Relaxed surfaces of Mg3CdTe4 (P-43m)

Miller indices refer to the conventional cell with roughly a = 6.5 Å. A slab's termination, or an adsorbate's site, needn't be the most stable one. Unless it was free, the lattice is the bulk crystal's, which may come from another functional.

A (110) slab (3 Cd, 9 Mg and 12 Te atoms), relaxed in r2SCAN with the first 8 atoms held:
24
Lattice="6.4875 0 0 0 9.1747 0 0 0 25.8744" pbc="T T F"
Te 1.64 0 11.829
Mg 3.244 2.294 11.803
Te 1.64 4.587 11.777
Mg 3.244 6.881 11.803
Mg 0 0 14.097
Te 4.847 2.268 14.097
Cd 0 4.587 14.097
Te 4.847 6.907 14.097
Te 1.527 0 6.998
Te 1.49 4.587 7.078
Mg 2.798 2.295 7.745
Mg 2.798 6.88 7.745
Cd 0.082 0 9.413
Mg 0.036 4.587 9.438
Te 4.882 2.309 9.538
Te 4.882 6.865 9.538
Te 1.683 0 16.326
Te 1.685 4.587 16.388
Mg 3.296 2.293 16.469
Mg 3.296 6.882 16.469
Cd 6.025 0 18.109
Mg 6.057 4.587 18.131
Te 4.723 2.32 18.846
Te 4.723 6.855 18.846

A (100) slab (2 Cd, 6 Mg and 8 Te atoms), relaxed in r2SCAN:
16
Lattice="6.4875 0 0 0 6.4875 0 0 0 27.355" pbc="T T F"
Te 4.938 1.793 8.795
Te 1.549 4.695 8.795
Mg 3.244 0 9.805
Cd 0 0 10.27
Mg 3.244 3.244 10.418
Te 1.737 1.519 12.096
Te 4.751 4.969 12.096
Mg 0 3.244 13.456
Mg 3.244 0 13.899
Te 4.969 1.737 15.26
Te 1.519 4.751 15.26
Mg 3.244 3.244 16.937
Cd 0 0 17.085
Mg 0 3.244 17.55
Te 1.793 1.549 18.56
Te 4.695 4.938 18.56

A (210) slab (4 Cd, 12 Mg and 16 Te atoms), relaxed in r2SCAN with the first 14 atoms held:
32
Lattice="6.4875 0 0 0 14.5065 0 0 0 27.4359" pbc="T T F"
Cd 0 2.901 11.542
Mg 3.244 10.155 11.542
Te 1.64 12.339 12.243
Te 4.847 5.102 12.275
Mg 3.244 0 12.993
Mg 0 7.253 12.993
Te 1.64 2.168 13.743
Te 4.847 9.405 13.71
Mg 3.244 4.352 14.443
Cd 0 11.605 14.443
Te 1.64 6.536 15.144
Te 4.847 13.806 15.177
Mg 0 1.451 15.894
Mg 3.244 8.704 15.894
Te 1.372 13.966 7.897
Mg 2.53 1.563 9.145
Te 1.292 3.918 9.236
Te 4.887 10.78 9.394
Mg 3.214 12.824 9.447
Mg 6.415 12.952 10.04
Mg 2.736 5.787 10.626
Te 4.703 0.688 10.72
Te 1.468 8.137 10.814
Te 4.692 3.45 16.658
Te 1.618 10.908 16.666
Cd 5.964 5.872 16.785
Mg 3.174 13.162 17.354
Te 1.801 0.987 18.047
Te 4.593 7.841 18.183
Mg 5.911 10.173 18.167
Cd 6.438 13.835 18.911
Te 4.558 12.11 19.605

A (331) slab (7 Cd, 21 Mg and 28 Te atoms), relaxed in r2SCAN with the first 24 atoms held:
56
Lattice="9.1747 0 0 4.5874 19.9959 0 0 0 23.7032" pbc="T T F"
Te 2.32 2.613 10.184
Te 6.855 2.613 10.184
Te 4.587 12.641 10.217
Te 9.175 12.653 10.167
Mg 4.587 4.21 10.56
Cd 9.175 4.21 10.56
Mg 6.881 14.208 10.56
Mg 11.468 14.208 10.56
Te 2.32 8.928 11.672
Te 6.855 8.928 11.672
Te 4.587 18.955 11.706
Te 9.175 18.967 11.655
Mg 2.294 0.526 12.048
Mg 6.881 0.526 12.048
Mg 4.587 10.524 12.048
Cd 9.175 10.524 12.048
Te 4.587 5.286 13.143
Te 9.175 5.274 13.194
Te 6.855 15.242 13.16
Te 11.494 15.242 13.16
Mg 2.294 6.841 13.536
Mg 6.881 6.841 13.536
Mg 4.587 16.839 13.536
Cd 9.175 16.839 13.536
Te 4.587 19.841 7.019
Te 2.262 9.777 7.055
Te 6.913 9.777 7.055
Te 9.175 19.802 7.098
Mg 2.287 0.864 8.009
Mg 6.888 0.864 8.009
Cd 4.587 10.824 8.03
Mg 9.175 10.885 8.021
Te 9.175 6.182 8.628
Te 6.922 16.14 8.66
Te 11.428 16.14 8.66
Te 4.587 6.23 8.766
Cd 4.587 17.647 8.82
Mg 2.276 7.695 8.925
Mg 6.898 7.695 8.925
Mg 9.175 17.691 8.921
Mg 9.175 2.894 14.392
Mg 6.878 12.905 14.438
Mg 11.471 12.905 14.438
Cd 4.587 2.928 14.463
Te 2.275 1.461 14.832
Te 6.9 1.461 14.832
Te 4.587 11.484 14.81
Te 9.175 11.54 14.918
Mg 9.175 8.944 15.817
Mg 6.887 18.87 15.835
Mg 11.462 18.87 15.835
Cd 4.587 8.872 15.864
Te 2.251 7.512 16.271
Te 6.924 7.512 16.271
Te 4.587 17.526 16.267
Te 9.175 17.53 16.33

A (110) slab (6 Cd, 18 Mg and 24 Te atoms), relaxed in r2SCAN:
48
Lattice="9.1747 0 0 0 12.975 0 0 0 28.194" pbc="T T F"
Te 0 11.391 6.967
Te 4.587 11.403 7.087
Mg 2.274 10.282 7.847
Mg 6.901 10.282 7.847
Cd 0 0.18 9.236
Mg 4.587 0.135 9.326
Te 2.329 1.726 9.275
Te 6.846 1.726 9.275
Te 2.31 8.023 9.525
Te 6.864 8.023 9.525
Cd 0 6.658 10.248
Mg 4.587 6.652 10.176
Te 0 11.274 11.63
Te 4.587 11.267 11.623
Mg 2.297 2.951 11.679
Mg 6.878 2.951 11.679
Te 4.587 4.614 11.923
Mg 2.285 9.707 11.886
Mg 6.889 9.707 11.886
Te 0 4.6 12.027
Mg 0 12.814 13.932
Cd 4.587 12.816 13.974
Te 2.265 1.496 14.101
Te 6.91 1.496 14.101
Te 2.265 7.983 14.093
Te 6.91 7.983 14.093
Cd 4.587 6.328 14.22
Mg 0 6.327 14.262
Te 0 11.087 16.167
Mg 2.285 3.219 16.308
Mg 6.889 3.219 16.308
Te 4.587 11.102 16.271
Mg 2.297 9.438 16.515
Mg 6.878 9.438 16.515
Te 0 4.786 16.564
Te 4.587 4.78 16.571
Cd 0 0.171 17.946
Mg 4.587 0.164 18.018
Te 2.31 1.536 18.669
Te 6.864 1.536 18.669
Mg 4.587 6.622 18.868
Te 2.329 8.214 18.919
Te 6.846 8.214 18.919
Cd 0 6.667 18.958
Mg 2.274 3.794 20.347
Mg 6.901 3.794 20.347
Te 4.587 4.916 21.107
Te 0 4.904 21.227
